Relaxed structures: amorphous SiO2/HfO2 with an oxide layer of 50% Ca and 50% Mo

Each slab has the added oxide between SiO2 below and HfO2 above. Learned potentials melted, quenched and relaxed it. DFT then relaxed only its middle, for up to 12 steps.

A slab (Ca4Hf24Mo4O112Si24), relaxed in r2SCAN:
168
Lattice="10.5 0 0 0 10.5 0 0 0 30" pbc="T T F"
O 3.78 10.468 5.332
O 1.109 0.936 5.41
O 9.047 0.356 5.621
O 6.567 9.819 5.59
O 8.426 7.992 5.749
Si 2.573 0.771 6.091
Si 8.095 9.594 6.123
Si 10.237 1.318 6.245
O 6.473 6.124 6.247
O 10.096 2.97 6.256
Si 5.128 10.182 6.256
O 3.135 2.263 6.43
O 8.878 5.301 6.495
Si 7.968 6.648 6.604
O 5.051 3.951 6.775
O 5.435 1.147 6.938
O 4.681 8.892 7.141
Si 4.541 2.48 7.226
Si 9.962 4.317 7.218
Si 5.628 5.337 7.398
O 0.673 5.413 7.497
O 2.347 10.496 7.527
O 8.275 9.634 7.735
O 10.433 0.871 7.8
O 2.32 7.533 7.916
O 4.578 6.407 8.006
O 7.896 7.128 8.174
Si 3.906 7.888 8.155
Si 0.96 6.769 8.391
O 10.276 7.886 8.379
Si 1.273 0.52 8.631
O 6.603 4.826 8.597
O 9.624 3.639 8.665
Si 8.754 8.41 8.687
O 4.354 2.448 8.832
O 1.876 1.824 9.408
O 4.097 8.402 9.634
Si 3.172 2.678 9.905
O 1.081 6.309 9.93
O 1.121 9.949 9.856
O 2.679 4.233 9.973
Si 6.706 5.049 10.199
O 8.552 8.84 10.205
Si 9.349 3.685 10.281
O 8.265 4.844 10.58
O 6.09 9.77 10.71
Si 1.512 5.001 10.755
O 6.374 6.54 10.758
O 5.662 4.091 10.925
O 8.79 2.353 10.988
O 0.243 4.056 11.022
Si 4.616 9.13 10.952
O 3.779 2.327 11.346
Si 7.567 9.438 11.336
Si 1.801 9.855 11.329
O 3.401 10.122 11.318
O 6.334 1.827 11.9
Si 5.156 2.959 12.004
O 1.55 8.356 11.972
O 8.273 0.134 12.11
O 4.777 8.034 12.14
Si 7.915 1.732 12.246
O 1.965 5.638 12.205
Si 6.172 7.191 12.214
O 1.164 0.421 12.363
O 7.36 8.283 12.468
O 9.893 7.224 13.138
Mo 1.086 6.982 13.152
O 4.931 3.5 13.45
O 6.2 6.225 13.488
O 8.202 2.227 13.735
Si 1.251 0.388 13.979
O 2.614 10.015 14.394
O 0.683 5.388 14.483
O 1.633 1.895 14.568
O 1.687 7.726 14.63
O 8.417 4.973 14.71
O 10.439 10.331 14.666
O 4.356 7.458 14.769
Si 5.859 6.652 15.024
Ca 9.069 8.539 15.002
Ca 6.399 3.523 15.054
O 4.53 1.788 15.54
O 6.802 7.902 15.525
Mo 3.333 8.697 15.518
Ca 9.165 1.536 15.613
Mo 9.843 5.16 15.633
Mo 2.898 1.991 15.974
O 5.656 5.462 15.993
O 4.686 9.685 16.12
O 10.084 3.62 16.505
O 9.51 6.664 16.621
O 8.368 10.005 16.654
O 2.409 0.604 16.917
O 7.653 2.729 16.862
O 2.82 3.413 17.045
O 2.846 7.966 17.047
Hf 6.516 9.285 17.046
O 6.632 0.359 18.327
Hf 8.589 3.391 18.352
O 7.608 5.203 18.542
O 7.594 8.342 18.532
O 5.143 8.374 18.461
O 9.666 1.507 18.641
O 4.936 5.036 18.692
O 10.08 4.996 18.692
O 10.066 8.603 18.713
Ca 3.558 10.116 18.702
O 4.441 1.709 18.79
Hf 3.809 6.807 18.837
Hf 8.693 10.194 18.849
Hf 8.933 6.733 18.923
Hf 3.619 3.499 19.017
O 2.441 5.36 19.213
O 2.581 8.039 19.725
O 1.75 0.039 19.805
O 7.222 3.027 19.866
O 1.901 3.01 19.963
Hf 5.974 1.347 20.081
Hf 0.532 1.538 20.217
Hf 0.787 4.843 20.213
Hf 6.323 4.976 20.153
Hf 0.855 8.744 20.236
Hf 6.279 8.501 20.263
O 7.499 6.767 20.482
O 7.431 10.203 20.483
O 4.876 6.78 20.612
O 10.315 6.759 20.583
O 9.972 3.299 20.712
O 4.816 3.371 20.715
O 4.847 10.156 20.669
O 9.937 10.296 20.704
O 0.725 1.514 22.327
O 5.978 1.514 22.333
O 0.728 5.01 22.325
O 5.978 5.016 22.334
O 0.727 8.511 22.327
O 5.981 8.511 22.331
O 3.453 1.517 22.529
O 8.698 1.515 22.521
O 3.451 5.018 22.527
O 8.701 5.018 22.52
O 3.45 8.519 22.529
O 8.702 8.515 22.521
Hf 4.567 3.269 22.818
Hf 9.815 3.266 22.807
Hf 4.565 6.769 22.819
Hf 9.817 6.766 22.808
Hf 4.566 10.267 22.82
Hf 9.816 10.267 22.809
Hf 1.979 1.516 23.913
Hf 7.232 1.514 23.915
Hf 1.979 5.014 23.913
Hf 7.234 5.016 23.915
Hf 1.977 8.515 23.915
Hf 7.235 8.513 23.915
O 0.686 3.266 24.281
O 3.127 3.266 24.341
O 5.939 3.268 24.29
O 8.38 3.266 24.333
O 0.685 6.766 24.282
O 3.125 6.766 24.342
O 5.939 6.771 24.289
O 8.382 6.764 24.338
O 0.686 10.266 24.282
O 3.126 10.267 24.344
O 5.94 10.265 24.29
O 8.382 10.265 24.336

A slab (Ca4Hf24Mo4O112Si24), relaxed in r2SCAN:
168
Lattice="10.5 0 0 0 10.5 0 0 0 30" pbc="T T F"
O 0.8 4.905 5.399
O 2.121 7.28 5.383
O 0.813 2.128 5.745
O 3.674 9.359 5.689
O 4.831 1.484 5.793
O 10.127 7.461 5.755
O 3.021 3.514 5.86
Si 0.868 6.426 5.967
O 6.137 9.443 6.024
Si 1.425 3.586 6.148
O 0.05 10.174 6.158
Si 4.831 10.38 6.267
Si 3.241 7.932 6.355
Si 4.372 2.923 6.549
O 5.405 4.219 6.533
O 4.287 6.705 6.54
Si 9.913 8.779 6.708
O 6.742 6.724 6.776
Si 0.687 0.964 6.895
O 8.355 8.876 6.938
Si 6.857 8.357 7.02
Si 5.452 5.758 7.147
O 2.126 0.716 7.637
O 1.055 6.288 7.586
O 1.073 3.748 7.723
O 2.691 8.242 7.873
O 4.603 10.493 7.86
O 10.264 1.556 8.118
O 4.023 2.496 8.092
O 0.096 8.623 8.17
Si 3.498 0.993 8.49
Si 1.317 7.613 8.476
O 6.269 8.581 8.506
O 5.309 5.519 8.753
Si 0.381 2.865 8.878
O 9.713 3.507 9.803
Si 7.187 9.087 9.774
O 7.096 0.201 9.875
O 8.763 8.723 9.872
O 1.597 2.68 9.994
O 0.751 7.269 9.984
O 3.489 1.008 10.081
Si 4.844 5.125 10.274
O 4.09 3.696 10.361
O 8.563 6.341 10.357
Si 9.687 7.545 10.58
Si 3.07 2.48 10.672
O 7.75 2.385 11.129
O 6.258 5.075 11.056
O 3.812 6.124 11.089
O 6.361 8.454 11.061
Si 9.099 3.237 11.283
Si 7.359 0.844 11.364
Si 7.633 5.737 11.545
O 5.851 0.707 12.101
O 8.669 4.574 12.089
O 9.929 7.76 12.135
O 8.347 0.006 12.247
O 3.862 9.18 12.185
O 3.169 2.231 12.265
O 10.183 2.541 12.277
Mo 5.508 9.41 12.414
Si 3.472 6.148 12.709
O 7.437 6.643 12.862
O 2.989 4.647 13.182
O 2.224 7.069 13.201
Ca 10.128 9.716 13.184
O 4.827 6.536 13.459
Si 2.947 3.111 13.593
Si 10.436 2.613 13.878
Ca 9.574 6.221 13.881
O 5.905 8.928 14.029
O 1.54 2.5 14.129
O 1.938 9.643 14.065
Si 1.79 8.091 14.427
O 9.91 1.243 14.584
O 9.983 3.98 14.591
Mo 6.42 6.631 14.616
O 0.216 7.946 14.813
O 3.832 2.671 14.903
O 6.813 5.009 14.854
O 7.825 7.455 15.318
Ca 2.557 0.631 15.491
O 2.684 7.657 15.743
O 5.205 6.86 16.072
O 3.297 5.024 16.163
O 9.855 5.829 16.356
Si 3.653 6.611 16.488
Hf 9.69 1.145 16.602
O 8.613 2.941 16.562
Mo 9.945 4.124 16.725
O 0.913 3.156 16.778
Mo 3.986 3.338 16.777
O 5.617 3.606 16.791
Ca 9.502 8.149 16.81
O 0.923 0.177 16.968
O 8.408 10.334 17.084
O 3.798 1.572 17.41
O 3.575 6.768 18.098
O 3.563 3.994 18.567
O 9.637 4.268 18.642
O 9.838 1.534 18.689
O 9.497 6.99 18.738
O 6.467 1.53 18.864
O 6.506 6.841 18.917
O 6.339 9.552 18.885
O 2.955 9.766 18.89
Hf 1.083 0.178 19.018
O 9.951 9.494 19.015
Hf 4.764 0.356 19.117
O 6.498 4.361 19.065
Hf 8.1 0.274 19.163
Hf 4.865 5.669 19.231
Hf 8.147 5.706 19.384
O 1.447 1.894 19.998
Hf 9.981 3.022 20.293
O 1.317 7.174 20.328
O 4.491 1.897 20.377
Hf 6.467 2.891 20.387
Hf 2.882 3.252 20.426
Hf 10.012 8.044 20.414
Hf 6.428 8.247 20.443
Hf 2.88 8.31 20.427
O 8.257 1.834 20.587
O 4.58 7.135 20.582
O 8.093 9.59 20.837
O 1.145 4.244 20.867
O 8.325 4.314 20.884
O 4.617 4.444 20.89
O 8.164 7.03 20.89
O 1.217 9.67 20.878
O 4.723 9.685 20.862
O 2.935 3.206 22.516
O 6.432 3.208 22.518
O 9.934 3.203 22.52
O 2.934 8.455 22.532
O 6.432 8.456 22.532
O 9.933 8.452 22.53
O 2.934 0.481 22.719
O 6.437 0.481 22.721
O 9.935 0.475 22.724
O 2.934 5.733 22.717
O 6.439 5.733 22.721
O 9.936 5.731 22.717
Hf 1.185 4.618 23.002
Hf 4.685 4.621 23.002
Hf 8.187 4.619 23.005
Hf 1.186 9.866 23.015
Hf 4.685 9.868 23.015
Hf 8.184 9.866 23.017
Hf 2.936 1.957 24.101
Hf 6.435 1.956 24.102
Hf 9.936 1.952 24.104
Hf 2.935 7.199 24.111
Hf 6.437 7.202 24.113
Hf 9.937 7.199 24.111
O 1.185 0.808 24.534
O 4.685 0.81 24.532
O 8.185 0.807 24.537
O 1.188 3.247 24.473
O 4.681 3.249 24.473
O 8.181 3.245 24.474
O 1.184 6.053 24.533
O 4.685 6.054 24.531
O 8.19 6.052 24.535
O 1.185 8.494 24.487
O 4.684 8.494 24.487
O 8.18 8.493 24.488

A slab (Ca4Hf24Mo4O112Si24), relaxed in r2SCAN:
168
Lattice="10.5 0 0 0 10.5 0 0 0 30" pbc="T T F"
O 8.537 1.519 5.395
O 7.627 9.33 5.431
O 7.318 6.586 5.497
O 9.685 7.836 5.627
O 0.241 3.421 5.737
O 8.149 4.062 5.67
O 1.026 5.926 5.901
O 5.529 4.662 6.042
Si 7.677 0.293 6.125
Si 9.214 2.897 6.054
Si 8.112 7.9 6.061
Si 7.079 5.138 6.231
O 2.837 4.144 6.289
Si 1.261 4.443 6.539
Si 0.442 7.311 6.479
O 6.146 0.677 6.559
O 1.574 8.473 6.745
Si 4.309 4.074 6.967
O 4.557 2.524 7.28
O 8.451 0.153 7.543
O 9.367 2.627 7.652
O 7.882 7.853 7.682
O 7.405 5.312 7.823
Si 5.653 1.527 7.878
O 10.353 6.924 7.93
O 3.285 7.091 8.043
Si 2.449 8.462 8.129
O 0.984 4.418 8.158
Si 8.473 1.536 8.412
O 4.376 4.827 8.402
O 7.002 2.208 8.481
O 3.362 9.729 8.477
Si 7.291 6.694 8.671
O 5.745 7.101 8.819
Si 4.351 6.326 8.978
O 5.327 0.564 9.126
O 1.39 8.482 9.362
Si 0.365 7.261 9.49
Si 0.768 4.467 9.713
Si 3.994 10.44 9.76
O 9.088 1.23 9.894
O 1.189 5.99 10.053
O 7.742 6.436 10.156
O 3.178 1.239 10.266
O 9.782 4.342 10.344
O 1.594 3.271 10.351
O 4.137 6.239 10.588
O 9.833 7.673 10.693
O 4.129 9.292 10.875
Si 2.845 2.583 11.078
O 3.965 3.725 11.225
Si 8.539 7.02 11.406
Si 9.299 1.214 11.508
Si 3.85 5.246 11.832
O 0.329 0.737 11.889
Si 9.496 4.201 11.942
O 8.885 2.707 12.094
O 8.277 0.164 12.191
O 7.626 8.096 12.248
O 8.716 5.642 12.32
O 2.365 5.672 12.368
Si 4.239 9.358 12.517
O 2.43 2.138 12.566
O 5.718 10.127 12.598
Si 1.639 0.765 12.906
O 0.293 4.166 12.913
Si 7.248 9.662 12.895
O 2.803 10.113 12.896
O 4.823 5.23 13.137
O 4.425 8.031 13.387
Si 1.476 5.05 13.566
Ca 6.456 6.772 13.862
O 9.839 8.499 14.199
O 1.049 0.9 14.394
O 2.608 4.253 14.412
O 5.313 2.622 14.532
O 0.778 6.173 14.499
O 7.366 9.433 14.477
Mo 4.432 4.033 14.914
O 8.812 1.98 15.189
O 8.406 6.279 15.207
Mo 9.949 7.264 15.329
Ca 3.836 7.186 15.431
O 5.633 5.266 15.496
Mo 10.469 1.761 15.668
O 5.96 7.641 16.127
O 5.329 0.176 16.158
O 0.538 3.294 16.163
O 3.033 8.955 16.467
Hf 6.983 9.406 16.458
Ca 6.833 2.305 16.588
O 3.903 3.732 16.583
O 0.61 7.839 16.566
O 0.005 0.654 17.037
O 8.528 7.946 17.02
O 7.755 4.302 17.147
Hf 7.106 6.118 17.069
O 7.97 0.392 17.31
Mo 3.993 10.233 17.373
O 3.16 1.191 17.454
O 3.091 6.239 17.614
Hf 2.054 7.807 18.071
O 5.669 9.569 18.319
O 5.335 2.853 18.546
O 5.548 5.719 18.451
Hf 4.032 4.413 18.559
O 0.341 6.319 18.652
Hf 9.338 0.565 18.853
O 10.294 2.364 18.922
Ca 9.161 4.28 18.898
O 0.367 9.307 18.905
O 3.14 9.44 18.921
O 7.907 6.425 19.045
Hf 9.402 7.806 19.061
O 7.719 1.396 19.726
O 2.308 4.208 19.709
O 8.217 9.308 19.699
O 2.21 7.614 20.183
Hf 6.292 9.588 20.241
Hf 6.261 2.539 20.292
Hf 6.379 5.833 20.336
O 2.459 1.052 20.364
Hf 1.132 2.514 20.355
O 7.487 4.167 20.406
Hf 1.193 5.902 20.424
Hf 1.645 9.785 20.451
O 4.91 4.39 20.698
O 5.571 7.768 20.75
O 10.46 0.625 20.806
O 5.283 0.726 20.834
O 10.47 4.273 20.878
O 10.144 7.441 20.885
O 1.066 2.478 22.481
O 6.313 2.483 22.46
O 1.064 5.983 22.484
O 6.311 5.987 22.463
O 1.065 9.485 22.482
O 6.311 9.494 22.459
O 3.784 2.485 22.664
O 9.038 2.48 22.668
O 3.782 5.987 22.66
O 9.039 5.984 22.671
O 3.782 9.486 22.662
O 9.038 9.483 22.666
Hf 4.901 0.736 22.943
Hf 4.9 4.237 22.944
Hf 4.899 7.738 22.941
Hf 10.156 0.732 22.963
Hf 10.153 4.232 22.965
Hf 10.154 7.734 22.965
Hf 7.561 2.481 24.049
Hf 7.561 5.985 24.05
Hf 7.562 9.485 24.047
Hf 2.32 2.482 24.063
Hf 2.321 5.984 24.063
Hf 2.32 9.484 24.064
O 1.025 0.736 24.44
O 6.269 0.741 24.419
O 1.024 4.234 24.44
O 6.268 4.238 24.417
O 1.025 7.735 24.44
O 6.269 7.743 24.413
O 3.469 0.733 24.48
O 8.711 0.731 24.482
O 3.468 4.236 24.478
O 8.707 4.231 24.481
O 3.469 7.734 24.479
O 8.709 7.735 24.483

A slab (Ca4Hf24Mo4O112Si24), relaxed in r2SCAN:
168
Lattice="10.5 0 0 0 10.5 0 0 0 30" pbc="T T F"
O 0.289 7.352 5.393
O 8.168 8.371 5.392
O 5.524 9.154 5.523
O 7.539 0.433 5.552
O 8.546 5.795 5.601
O 2.95 8.216 5.598
O 7.878 3.098 5.927
Si 9.219 7.242 5.926
Si 7.068 9.426 5.993
O 3.415 0.221 6.254
O 9.895 1.526 6.32
O 10.325 4.081 6.298
Si 1.636 7.568 6.32
Si 4.06 9.236 6.253
Si 8.265 1.59 6.429
O 1.94 2.366 6.447
Si 8.732 4.411 6.42
Si 0.412 2.685 6.863
O 2.099 6.208 7.093
Si 2.875 1.327 7.298
O 9.375 7.399 7.544
O 1.203 8.597 7.51
O 7.112 9.356 7.625
O 4.313 8.902 7.804
O 4.19 2.051 7.943
O 7.849 1.303 8.008
O 8.316 4.594 7.964
Si 10.303 8.498 8.307
O 9.588 9.929 8.257
O 1.874 0.763 8.488
O 0.317 2.795 8.492
O 5.764 4.244 8.493
O 3.12 4.274 8.518
Si 2.657 5.803 8.567
Si 8.041 10.284 8.593
Si 4.426 3.384 8.846
O 3.954 6.67 9.023
Si 7.183 4.675 9.074
Si 4.207 8.232 9.28
Si 1.096 1.799 9.509
O 7.104 6.237 9.477
O 1.418 5.902 9.616
O 10.437 8.061 9.842
O 5.571 8.227 10.214
O 7.882 10.321 10.224
O 4.601 2.928 10.344
O 7.55 3.726 10.312
O 3.015 8.754 10.268
O 0.301 0.768 10.469
O 1.865 2.76 10.576
Si 0.427 6.714 10.581
Si 6.235 6.769 10.726
O 9.672 5.913 11.173
O 5.216 5.754 11.344
Si 8.244 0.294 11.775
O 4.574 0.733 11.8
Si 4.698 2.282 11.809
Si 2.477 8.423 11.798
O 8.345 1.913 11.922
Si 7.495 3.3 11.859
O 7.357 7.124 11.896
O 1.286 7.269 11.856
Si 0.634 0.409 12.019
Si 1.894 3.036 12.201
O 1.755 9.79 12.289
Si 8.556 6.099 12.37
Ca 5.296 9.353 12.364
O 6.034 2.971 12.47
O 9.699 10.267 12.456
O 3.481 3.015 12.659
O 1.456 4.474 12.715
O 8.086 4.568 12.703
O 1.055 1.76 12.815
O 3.597 7.844 12.751
O 7.299 10.064 12.816
Ca 4.026 5.378 13.06
O 9.226 6.816 13.637
Ca 0.79 6.111 13.925
Ca 8.568 8.924 14.255
O 5.316 9.427 14.662
O 5.694 5.25 14.99
O 2.834 5.933 15.075
O 6.963 7.488 15.88
O 9.885 8.2 16.247
Mo 5.774 9.158 16.273
O 7.432 9.87 16.376
Mo 5.82 5.925 16.543
O 1.895 8.018 16.47
O 4.696 7.465 16.608
O 0.694 0.205 16.687
Mo 2.554 6.358 16.77
O 1.055 5.465 17.033
O 4.187 5.156 17.202
O 7.524 5.546 17.187
O 4.561 10.075 17.19
Hf 8.365 7.638 17.423
Mo 0.628 9.23 17.442
O 6.797 8.567 18.438
O 9.564 9.08 18.594
O 1.938 9.237 18.694
O 9.081 1.211 18.828
O 2.67 1.385 18.842
O 2.656 6.611 18.761
O 9.392 3.943 18.91
O 9.306 6.541 18.894
O 5.92 0.851 19.047
O 5.915 3.765 18.966
O 5.857 6.255 18.96
Hf 3.995 0.044 19.115
O 2.382 4.056 19.066
Hf 0.589 4.979 19.221
Hf 7.727 10.407 19.235
Hf 7.633 4.886 19.347
Hf 4.196 4.938 19.402
O 4.238 8.778 20.179
Hf 9.481 2.319 20.432
Hf 6.033 7.651 20.398
Hf 2.307 2.423 20.486
Hf 5.911 2.355 20.505
Hf 2.415 7.775 20.481
Hf 9.567 7.826 20.578
O 0.595 3.623 20.689
O 7.787 8.851 20.671
O 4.185 3.496 20.796
O 7.675 3.475 20.759
O 0.722 6.285 20.782
O 0.734 8.777 20.829
O 4.155 6.317 20.939
O 7.628 6.254 20.899
O 4.168 0.975 20.95
O 7.667 0.979 20.964
O 0.671 1.158 20.962
O 2.434 2.167 22.593
O 5.93 2.164 22.591
O 9.434 2.162 22.591
O 2.426 7.416 22.587
O 5.933 7.413 22.589
O 9.436 7.413 22.589
O 2.432 4.889 22.782
O 5.934 4.888 22.783
O 9.433 4.884 22.778
O 2.433 10.141 22.784
O 5.933 10.137 22.781
O 9.433 10.137 22.78
Hf 0.684 0.757 23.074
Hf 4.184 0.758 23.075
Hf 7.684 0.755 23.073
Hf 0.682 6.007 23.071
Hf 4.183 6.005 23.07
Hf 7.685 6.004 23.071
Hf 2.432 3.422 24.175
Hf 5.933 3.42 24.174
Hf 9.433 3.42 24.173
Hf 2.431 8.67 24.171
Hf 5.932 8.67 24.171
Hf 9.433 8.669 24.172
O 0.683 2.129 24.546
O 4.184 2.13 24.548
O 7.682 2.128 24.543
O 0.682 7.378 24.545
O 4.179 7.38 24.538
O 7.685 7.378 24.541
O 0.681 4.571 24.6
O 4.182 4.572 24.6
O 7.684 4.571 24.601
O 0.682 9.82 24.601
O 4.183 9.82 24.6
O 7.682 9.819 24.6

A slab (Ca4Hf24Mo4O112Si24), relaxed in r2SCAN:
168
Lattice="10.5 0 0 0 10.5 0 0 0 30" pbc="T T F"
O 8.62 4.161 5.297
O 5.714 4.137 5.489
O 0.747 5.16 5.455
O 2.702 7.331 5.582
O 5.277 7.773 5.769
O 3.892 2.138 5.917
O 7.341 6.293 5.906
Si 7.195 4.681 5.967
Si 10.064 4.243 6.117
O 3.81 9.864 6.094
O 3.202 4.806 6.205
Si 2.022 5.938 6.172
Si 4.367 3.67 6.34
Si 3.845 8.242 6.337
O 0.061 2.708 6.466
Si 6.628 7.547 6.623
O 7.486 8.92 6.555
O 9.301 0.423 6.735
Si 3.911 0.792 6.875
Si 8.727 9.537 7.386
O 7.202 4.192 7.505
O 9.757 8.275 7.468
Si 9.943 1.676 7.59
O 9.688 4.899 7.568
O 1.394 6.51 7.554
O 2.667 0.768 7.886
O 5.21 1.019 7.871
O 4.679 3.568 7.929
O 3.847 7.892 7.941
O 6.277 7.185 8.19
Si 0.535 7.675 8.275
Si 8.517 4.153 8.425
O 8.979 2.593 8.541
O 1.433 8.998 8.519
O 0.371 0.977 8.721
O 8.257 10.079 8.837
Si 1.675 0.043 8.922
Si 5.148 2.332 8.857
Si 4.896 7.31 9.047
O 8.306 5.192 9.601
O 10.487 7.141 9.689
O 6.451 2.682 9.827
O 4.368 5.94 9.759
O 4.071 1.917 10.048
O 4.905 8.387 10.228
O 2.168 0.175 10.44
Si 7.937 10.331 10.374
O 6.329 10.429 10.54
O 1.967 6.022 10.907
O 8.403 1.26 10.967
Si 0.541 6.71 11.132
Si 3.339 1.026 11.168
Si 8.413 5.284 11.178
Si 3.543 5.705 11.154
O 8.44 9.01 11.171
Si 7.278 2.431 11.264
Si 5.399 9.404 11.356
O 8.09 3.794 11.65
O 9.923 5.634 11.732
O 7.456 6.497 11.662
O 3.593 4.205 11.771
O 4.197 10.318 11.95
O 0.593 7.949 12.151
Si 7.723 8.005 12.235
O 4.138 6.733 12.258
O 2.778 1.819 12.453
O 6.26 8.672 12.531
O 6.463 2.082 12.609
Mo 2.555 3.586 13.338
O 0.831 3.621 13.389
O 8.765 7.833 13.439
Si 10.371 8.191 13.61
Si 3.879 6.597 13.863
O 2.769 5.367 13.957
Ca 9.634 4.997 14.249
O 0.082 9.675 14.153
O 7.52 3.929 14.26
Ca 3.385 0.074 14.362
O 3.243 7.969 14.423
Mo 6.72 2.116 14.593
O 5.201 6.058 14.603
O 0.455 7.038 14.603
O 5.403 0.952 14.65
O 3.106 2.881 14.824
O 8.125 1.203 15.074
O 8.257 6.016 15.615
Hf 6.504 5.048 15.651
O 6.022 3.111 16.018
Hf 1.844 7.789 15.998
Hf 9.816 10.322 16.028
O 8.252 8.751 16.095
O 0.369 1.393 16.386
O 3.083 9.627 16.453
O 0.506 8.98 16.749
Ca 2.163 3.916 17.037
O 2.424 6.267 16.97
Mo 8.296 7.319 17.083
O 6.578 6.342 17.286
O 2.947 1.721 17.538
O 9.92 6.728 17.459
O 10.383 3.794 17.765
Mo 3.072 0.052 18.036
O 9.051 0.133 17.987
Hf 10.348 1.876 18.325
O 1.388 0.013 18.813
O 4.732 0.079 18.769
O 7.85 7.934 18.766
O 5.071 4.931 18.998
O 1.783 4.723 19.11
Hf 10.451 5.559 19.139
O 8.358 5.101 19.191
O 3.065 8.75 19.207
Ca 3.227 6.468 19.262
Hf 6.544 6.213 19.403
O 8.769 1.913 19.742
O 0.828 7.296 19.895
Hf 8.422 10.447 19.906
O 0.796 2.144 19.966
O 5.274 7.557 20.074
O 3.46 2.49 20.416
Hf 1.394 9.146 20.455
Hf 4.819 9.413 20.5
Hf 4.933 3.713 20.649
O 6.563 2.634 20.691
Hf 1.833 3.544 20.749
Hf 8.226 3.668 20.676
O 10.083 10.065 20.899
O 6.686 10.189 20.89
O 10.227 4.694 20.993
O 6.708 5.159 21.14
O 3.305 5.061 21.185
O 3.083 10.146 21.209
O 1.434 3.795 22.755
O 4.933 3.8 22.753
O 8.441 3.795 22.755
O 1.437 9.044 22.763
O 4.936 9.048 22.761
O 8.445 9.043 22.764
O 4.937 6.326 22.948
O 1.433 1.072 22.958
O 4.935 1.074 22.953
O 8.437 1.07 22.957
O 1.436 6.322 22.956
O 8.438 6.323 22.953
Hf 3.186 5.212 23.237
Hf 6.686 5.213 23.236
Hf 10.187 5.21 23.241
Hf 3.183 10.46 23.245
Hf 6.685 10.461 23.245
Hf 10.187 10.458 23.249
Hf 1.434 2.549 24.343
Hf 4.934 2.55 24.337
Hf 8.435 2.547 24.341
Hf 1.437 7.795 24.347
Hf 4.938 7.796 24.343
Hf 8.44 7.794 24.346
O 3.183 3.845 24.712
O 6.683 3.843 24.707
O 10.184 3.843 24.717
O 3.185 9.092 24.719
O 6.688 9.092 24.717
O 10.19 9.09 24.726
O 3.185 1.404 24.767
O 6.683 1.403 24.765
O 10.183 1.401 24.771
O 3.19 6.649 24.765
O 6.687 6.65 24.764
O 10.186 6.648 24.769
